Relaxed structures from a DFT study of B on C's site at the 30° Shockley partial in C (Fd-3m)

They can include metastable forms and reference structures, such as a clean host or a free molecule. Learned potentials proposed many of the starting structures, and made any amorphous part.

The defect in the dipole's cell (BC575, charge -1), relaxed in r2SCAN:
576
Lattice="13.4648 -12.3769 0.6472 12.7765 12.3769 -0.4994 0 0 10.0687" pbc="T T T"
C 7.857 5.915 -0.175
C 10.813 3.852 -0.057
C 16.621 4.383 -0.077
C 12.256 5.909 -0.053
C 16.61 5.913 -0.087
C 9.328 6.431 -0.109
C 18.055 6.432 -0.129
C 9.34 7.984 -0.092
C 9.403 1.782 -0.024
C 13.776 1.8 0.011
C 10.849 2.31 -0.017
C 15.212 2.321 -0.013
C 15.181 3.86 -0.045
C 12.267 4.368 -0.045
C 13.711 6.421 -0.049
C 13.719 7.961 -0.034
C 10.817 8.487 -0.04
C 15.169 8.471 -0.043
C 10.861 10.031 0.011
C 15.193 10.01 -0.007
C 12.331 10.545 0.036
C 8.116 -0.293 0.133
C 12.399 -0.262 0.084
C 9.508 0.237 0.076
C 8.142 -1.854 0.205
C 18.381 -4.359 0.305
C 6.736 -3.942 0.311
C 6.735 -2.455 0.303
C 5.28 -4.429 0.374
C 19.854 -3.827 0.373
C 19.844 -2.246 0.358
C 3.851 -1.86 0.468
C 21.377 -1.769 0.603
C 3.884 -0.282 0.56
C 2.503 0.25 0.624
C 2.628 1.815 0.743
C 25.878 -0.263 0.765
C 24.459 0.267 0.801
C 4.129 2.317 0.805
C 21.504 -0.217 0.869
C 4.161 3.863 0.864
C 21.668 2.389 0.993
C 21.682 3.912 1.008
C 5.644 4.359 0.978
C 7.121 6.446 1.044
C 20.23 1.905 1.115
C 8.607 3.842 1.139
C 18.788 4.412 1.109
C 18.782 5.931 1.106
C 6.025 -0.437 1.202
C 7.183 1.744 1.155
C 15.949 1.811 1.248
C 8.639 2.294 1.187
C 17.376 2.343 1.202
C 13.003 3.854 1.224
C 17.351 3.879 1.17
C 10.07 4.365 1.179
C 14.45 4.37 1.214
C 10.062 5.914 1.168
C 14.438 5.908 1.205
C 11.526 6.425 1.2
C 15.885 6.422 1.185
C 11.537 7.969 1.219
C 15.889 7.954 1.194
C 13.001 8.48 1.236
C 14.578 -0.256 1.332
C 18.891 -0.206 1.314
C 11.659 0.251 1.333
C 16.01 0.267 1.304
C 11.594 1.795 1.266
C 13.037 2.313 1.258
C 13.036 10.023 1.279
C 14.493 10.537 1.281
C 11.749 -10.541 1.385
C 13.206 -10.027 1.387
C 13.239 -8.484 1.43
C 14.702 -7.974 1.447
C 13.235 -3.859 1.441
C 13.2 -2.317 1.408
C 10.288 -1.816 1.417
C 14.641 -1.8 1.399
C 10.228 -0.272 1.36
C 7.346 0.202 1.351
C 10.35 -7.959 1.471
C 10.354 -6.427 1.48
C 14.713 -6.43 1.465
C 11.801 -5.913 1.46
C 16.177 -5.918 1.496
C 11.789 -4.375 1.451
C 16.169 -4.37 1.485
C 8.887 -3.882 1.495
C 17.632 -3.848 1.525
C 8.861 -2.345 1.464
C 17.599 -2.299 1.478
C 6.009 -1.909 1.55
C 19.059 -1.752 1.514
C 20.214 0.432 1.462
C 19.118 -6.451 1.619
C 7.456 -5.936 1.559
C 7.451 -4.416 1.555
C 20.594 -4.363 1.684
C 4.557 -3.917 1.657
C 4.572 -2.393 1.672
C 22.078 -3.868 1.8
C 4.737 0.213 1.794
C 22.109 -2.32 1.859
C 23.613 -1.82 1.923
C 1.782 -0.271 1.865
C 0.364 0.259 1.901
C 23.737 -0.255 2.041
C 22.355 0.277 2.104
C 4.864 1.765 2.059
C 22.389 1.855 2.197
C 6.385 2.247 2.304
C 6.385 3.823 2.286
C 20.959 4.425 2.291
C 7.856 5.92 2.341
C 19.504 2.45 2.362
C 19.503 3.937 2.354
C 7.858 4.355 2.357
C 16.623 4.383 2.44
C 16.611 5.914 2.43
C 9.327 6.432 2.409
C 18.057 6.432 2.388
C 9.338 7.986 2.428
C 18.123 0.288 2.531
C 9.394 1.781 2.496
C 13.779 1.8 2.527
C 18.096 1.85 2.459
C 10.846 2.307 2.501
C 15.214 2.32 2.504
C 10.812 3.851 2.461
C 15.183 3.86 2.472
C 12.267 4.367 2.473
C 12.256 5.909 2.464
C 13.712 6.422 2.468
C 13.721 7.963 2.483
C 10.814 8.488 2.478
C 15.175 8.473 2.473
C 10.852 10.033 2.529
C 15.206 10.015 2.508
C 13.912 -10.55 2.632
C 12.405 -0.261 2.6
C 16.729 -0.242 2.588
C 9.469 0.239 2.606
C 13.838 0.257 2.58
C 12.325 10.546 2.554
C 11.047 -10.015 2.672
C 15.385 -10.036 2.656
C 11.07 -8.475 2.708
C 15.423 -8.492 2.706
C 12.521 -7.966 2.699
C 12.528 -6.426 2.714
C 13.983 -5.914 2.718
C 9.618 -4.387 2.742
C 13.971 -4.372 2.709
C 11.057 -3.865 2.71
C 15.425 -3.857 2.721
C 11.025 -2.325 2.677
C 15.388 -2.314 2.682
C 8.119 -1.836 2.727
C 12.46 -1.805 2.654
C 16.835 -1.788 2.688
C 8.025 -0.301 2.661
C 16.899 -7.988 2.755
C 8.184 -6.437 2.794
C 16.911 -6.436 2.774
C 9.628 -5.918 2.752
C 18.383 -5.924 2.84
C 18.381 -4.36 2.824
C 6.717 -3.899 2.833
C 6.702 -2.354 2.824
C 5.277 -4.42 2.892
C 19.858 -3.832 2.893
C 19.858 -2.262 2.871
C 3.886 -1.859 2.983
C 21.397 -1.78 3.111
C 3.989 -0.302 3.065
C 2.55 0.246 3.124
C 20.269 0.429 3.174
C 25.867 -0.263 3.292
C 21.582 -0.224 3.321
C 24.446 0.267 3.329
C 2.639 1.81 3.254
C 4.134 2.309 3.317
C 4.164 3.861 3.378
C 20.256 1.901 3.539
C 21.677 2.395 3.491
C 21.686 3.915 3.52
C 5.645 4.357 3.493
C 18.788 4.413 3.637
C 18.782 5.931 3.63
C 7.121 6.446 3.563
C 7.16 1.737 3.682
C 8.632 2.288 3.706
C 17.375 2.343 3.723
C 8.604 3.838 3.656
C 13.003 3.854 3.741
C 17.35 3.879 3.692
C 10.069 4.363 3.696
C 14.449 4.37 3.731
C 10.061 5.912 3.685
C 14.437 5.908 3.722
C 11.526 6.424 3.716
C 15.884 6.421 3.702
C 11.538 7.969 3.735
C 15.887 7.952 3.713
C 18.967 -0.205 3.762
C 11.662 0.251 3.842
C 16.003 0.266 3.831
C 11.596 1.795 3.781
C 15.948 1.811 3.769
C 13.038 2.313 3.774
C 13.002 8.479 3.751
C 13.038 10.022 3.792
C 14.496 10.537 3.792
C 11.745 -10.542 3.906
C 13.203 -10.027 3.907
C 13.238 -8.484 3.948
C 13.199 -2.318 3.924
C 10.29 -1.816 3.929
C 14.64 -1.8 3.917
C 10.235 -0.271 3.868
C 14.575 -0.256 3.856
C 7.27 0.201 3.936
C 10.352 -7.957 3.986
C 14.701 -7.973 3.964
C 10.355 -6.426 3.997
C 14.713 -6.429 3.983
C 11.801 -5.912 3.978
C 16.178 -5.917 4.014
C 11.789 -4.375 3.968
C 16.17 -4.368 4.003
C 8.887 -3.883 4.007
C 13.234 -3.859 3.958
C 17.636 -3.845 4.042
C 8.863 -2.345 3.975
C 17.606 -2.293 3.991
C 19.081 -1.744 4.013
C 19.118 -6.451 4.136
C 7.456 -5.936 4.069
C 7.451 -4.417 4.063
C 20.592 -4.361 4.207
C 4.553 -3.92 4.179
C 4.562 -2.401 4.208
C 5.983 -1.906 4.161
C 22.074 -3.865 4.322
C 22.104 -2.312 4.385
C 23.601 -1.815 4.446
C 1.794 -0.272 4.37
C 4.657 0.219 4.378
C 0.374 0.258 4.407
C 5.969 -0.434 4.524
C 23.69 -0.25 4.576
C 22.249 0.296 4.636
C 4.842 1.774 4.588
C 22.354 1.854 4.717
C 6.378 2.258 4.824
C 6.381 3.826 4.804
C 20.962 4.416 4.808
C 19.537 2.349 4.876
C 19.522 3.894 4.866
C 7.859 4.353 4.872
C 7.857 5.913 4.856
C 16.61 5.913 4.948
C 9.328 6.431 4.925
C 18.055 6.432 4.905
C 9.339 7.985 4.946
C 18.211 0.303 5.036
C 9.403 1.782 5.011
C 13.776 1.8 5.045
C 18.117 1.833 4.969
C 10.849 2.31 5.017
C 15.212 2.32 5.022
C 10.813 3.852 4.978
C 15.181 3.86 4.989
C 12.267 4.368 4.99
C 16.621 4.382 4.957
C 12.256 5.909 4.981
C 13.711 6.422 4.985
C 13.719 7.961 5
C 10.817 8.488 4.993
C 15.169 8.471 4.991
C 10.86 10.032 5.042
C 15.193 10.01 5.027
C 13.916 -10.551 5.145
C 12.399 -0.262 5.119
C 16.767 -0.243 5.091
C 9.508 0.237 5.11
C 13.832 0.256 5.099
C 12.331 10.545 5.066
C 11.034 -10.02 5.191
C 15.388 -10.037 5.17
C 11.065 -8.478 5.226
C 15.425 -8.493 5.221
C 12.519 -7.968 5.217
C 12.528 -6.427 5.231
C 13.983 -5.914 5.235
C 13.972 -4.372 5.226
C 11.056 -3.864 5.227
C 15.427 -3.856 5.238
C 11.023 -2.325 5.195
C 15.39 -2.312 5.195
C 8.142 -1.854 5.24
C 12.459 -1.805 5.172
C 16.838 -1.788 5.201
C 8.116 -0.293 5.168
C 16.899 -7.99 5.271
C 8.181 -6.436 5.311
C 16.912 -6.436 5.29
C 9.627 -5.918 5.269
C 9.615 -4.386 5.259
C 18.381 -4.359 5.343
C 6.736 -3.942 5.346
C 6.735 -2.455 5.337
C 18.383 -5.924 5.358
C 5.28 -4.429 5.408
C 19.853 -3.827 5.415
C 19.842 -2.245 5.389
C 3.851 -1.86 5.503
C 21.375 -1.77 5.644
C 3.884 -0.282 5.595
C 2.503 0.25 5.658
C 25.878 -0.263 5.798
C 24.459 0.267 5.835
C 2.627 1.815 5.777
C 4.128 2.316 5.839
C 21.502 -0.219 5.908
C 4.16 3.862 5.898
C 21.667 2.389 6.027
C 21.682 3.912 6.042
C 5.643 4.358 6.011
C 18.788 4.411 6.144
C 18.783 5.931 6.14
C 7.125 6.439 6.073
C 6.025 -0.437 6.236
C 7.183 1.744 6.189
C 20.23 1.902 6.15
C 8.639 2.294 6.221
C 17.377 2.341 6.235
C 8.607 3.842 6.173
C 17.352 3.877 6.204
C 10.07 4.365 6.213
C 14.45 4.37 6.248
C 10.062 5.914 6.203
C 14.438 5.908 6.239
C 11.526 6.425 6.234
C 15.885 6.422 6.219
C 15.889 7.954 6.229
C 18.884 -0.204 6.336
C 16.01 0.267 6.339
C 11.594 1.795 6.301
C 15.95 1.811 6.281
C 13.037 2.313 6.292
C 13.003 3.854 6.258
C 11.537 7.97 6.253
C 13.001 8.48 6.269
C 13.035 10.023 6.312
C 14.492 10.537 6.314
C 11.748 -10.542 6.419
C 13.205 -10.028 6.421
C 13.201 -2.317 6.441
C 14.644 -1.8 6.432
C 10.228 -0.272 6.394
C 14.579 -0.256 6.366
C 7.346 0.202 6.386
C 11.659 0.251 6.367
C 13.239 -8.485 6.464
C 10.35 -7.959 6.505
C 14.702 -7.974 6.481
C 10.354 -6.427 6.514
C 14.713 -6.43 6.499
C 11.801 -5.913 6.494
C 16.177 -5.919 6.531
C 11.789 -4.375 6.485
C 16.171 -4.369 6.52
C 8.887 -3.882 6.53
C 13.236 -3.859 6.475
C 8.861 -2.345 6.498
C 17.597 -2.292 6.501
C 10.288 -1.816 6.452
C 19.037 -1.731 6.523
C 20.211 0.429 6.5
C 7.456 -5.936 6.594
C 7.451 -4.417 6.59
C 17.634 -3.846 6.561
C 6.009 -1.909 6.584
C 19.118 -6.454 6.654
C 20.594 -4.378 6.724
C 4.557 -3.917 6.691
C 4.572 -2.393 6.706
C 22.078 -3.868 6.838
C 4.737 0.213 6.829
C 22.121 -2.316 6.902
C 1.782 -0.272 6.899
C 0.363 0.258 6.935
C 23.618 -1.822 6.952
C 23.739 -0.255 7.074
C 22.358 0.281 7.14
C 4.864 1.765 7.094
C 22.39 1.856 7.23
C 6.385 2.247 7.338
C 6.385 3.823 7.321
C 20.959 4.424 7.326
C 19.504 2.449 7.397
C 19.503 3.936 7.388
C 7.859 4.354 7.391
C 7.857 5.917 7.376
C 9.328 6.432 7.443
C 18.057 6.431 7.423
C 9.394 1.781 7.531
C 18.096 1.848 7.494
C 10.846 2.308 7.535
C 15.215 2.32 7.539
C 10.811 3.851 7.495
C 15.183 3.86 7.506
C 12.267 4.367 7.507
C 16.623 4.381 7.475
C 12.256 5.909 7.498
C 16.612 5.914 7.465
C 13.711 6.422 7.502
C 9.339 7.986 7.463
C 13.72 7.963 7.517
C 10.815 8.488 7.513
C 15.174 8.473 7.507
C 15.205 10.015 7.542
C 12.406 -0.261 7.635
C 16.731 -0.242 7.623
C 9.469 0.239 7.641
C 13.839 0.257 7.615
C 18.124 0.287 7.566
C 13.779 1.8 7.562
C 10.854 10.033 7.564
C 12.325 10.545 7.588
C 13.911 -10.551 7.666
C 11.048 -10.014 7.706
C 15.384 -10.036 7.69
C 11.071 -8.475 7.743
C 15.422 -8.494 7.74
C 12.521 -7.966 7.733
C 12.529 -6.426 7.748
C 13.973 -4.372 7.744
C 11.057 -3.865 7.744
C 11.027 -2.325 7.712
C 15.392 -2.313 7.716
C 12.462 -1.805 7.688
C 16.838 -1.787 7.722
C 8.025 -0.301 7.695
C 16.897 -7.991 7.789
C 8.184 -6.437 7.828
C 16.91 -6.441 7.808
C 9.628 -5.918 7.786
C 13.983 -5.914 7.752
C 9.618 -4.387 7.776
C 15.427 -3.856 7.756
C 8.119 -1.835 7.762
C 18.377 -5.929 7.874
C 5.277 -4.42 7.926
C 18.387 -4.372 7.86
C 6.717 -3.899 7.867
C 19.859 -3.869 7.929
C 6.702 -2.354 7.858
B 19.867 -2.259 7.899
C 3.885 -1.859 8.017
C 3.989 -0.302 8.099
C 21.431 -1.766 8.161
C 2.55 0.245 8.158
C 20.272 0.424 8.212
C 25.867 -0.263 8.326
C 2.639 1.81 8.288
C 21.595 -0.219 8.358
C 24.448 0.267 8.363
C 4.133 2.309 8.351
C 4.163 3.859 8.412
C 21.677 2.396 8.526
C 5.644 4.357 8.528
C 20.256 1.899 8.573
C 21.686 3.915 8.554
C 7.124 6.442 8.602
C 7.161 1.737 8.716
C 8.632 2.289 8.741
C 8.603 3.839 8.692
C 17.351 3.878 8.727
C 10.069 4.363 8.731
C 18.788 4.412 8.671
C 10.061 5.912 8.72
C 18.782 5.931 8.665
C 15.884 6.421 8.736
C 15.887 7.952 8.747
C 18.963 -0.209 8.807
C 11.596 1.795 8.816
C 15.948 1.811 8.805
C 13.038 2.313 8.808
C 17.375 2.341 8.758
C 13.004 3.854 8.775
C 14.45 4.37 8.765
C 14.437 5.907 8.756
C 11.526 6.424 8.751
C 11.538 7.969 8.769
C 13.002 8.479 8.786
C 13.037 10.022 8.827
C 14.495 10.537 8.828
C 11.745 -10.542 8.941
C 13.203 -10.027 8.941
C 10.235 -0.271 8.902
C 14.576 -0.256 8.891
C 11.663 0.251 8.876
C 16.004 0.266 8.866
C 13.238 -8.484 8.982
C 10.352 -7.957 9.021
C 14.701 -7.974 8.999
C 10.355 -6.426 9.032
C 14.713 -6.429 9.017
C 11.802 -5.912 9.012
C 16.178 -5.918 9.048
C 11.79 -4.375 9.003
C 16.172 -4.368 9.037
C 8.887 -3.883 9.041
C 13.235 -3.859 8.993
C 8.863 -2.345 9.01
C 13.201 -2.318 8.959
C 17.606 -2.289 9.036
C 10.29 -1.816 8.963
C 14.642 -1.8 8.952
C 7.27 0.201 8.97
C 7.457 -5.936 9.103
C 7.451 -4.417 9.097
C 17.638 -3.845 9.075
C 19.057 -1.735 9.081
C 19.118 -6.454 9.171
C 20.592 -4.373 9.235
C 4.553 -3.92 9.214
C 4.562 -2.401 9.242
C 5.983 -1.906 9.195
C 22.075 -3.864 9.355
C 22.119 -2.308 9.416
C 1.794 -0.272 9.405
C 4.657 0.219 9.412
C 0.374 0.258 9.442
C 23.608 -1.817 9.487
C 5.969 -0.434 9.559
C 23.693 -0.25 9.612
C 4.842 1.774 9.622
C 22.255 0.302 9.667
C 22.356 1.856 9.752
C 6.381 3.826 9.839
C 20.962 4.416 9.842
C 6.378 2.259 9.859
C 19.537 2.35 9.91
C 19.522 3.894 9.901
C 7.859 4.354 9.91
C 18.117 1.834 10.009
C 16.768 -0.243 10.128
C 13.832 0.256 10.133
C 18.212 0.303 10.073
C 13.916 -10.551 10.18
C 11.035 -10.018 10.226
C 15.388 -10.037 10.205
C 11.023 -2.325 10.229
C 15.389 -2.312 10.235
C 12.459 -1.805 10.206
C 16.836 -1.788 10.238
C 11.066 -8.477 10.261
C 15.425 -8.493 10.256
C 12.519 -7.967 10.251
C 16.899 -7.99 10.305
C 8.182 -6.436 10.345
C 12.528 -6.427 10.266
C 16.912 -6.437 10.324
C 9.627 -5.918 10.303
C 13.983 -5.914 10.27
C 9.615 -4.386 10.293
C 13.972 -4.372 10.261
C 11.056 -3.864 10.261
C 15.427 -3.856 10.273
C 18.383 -5.924 10.391
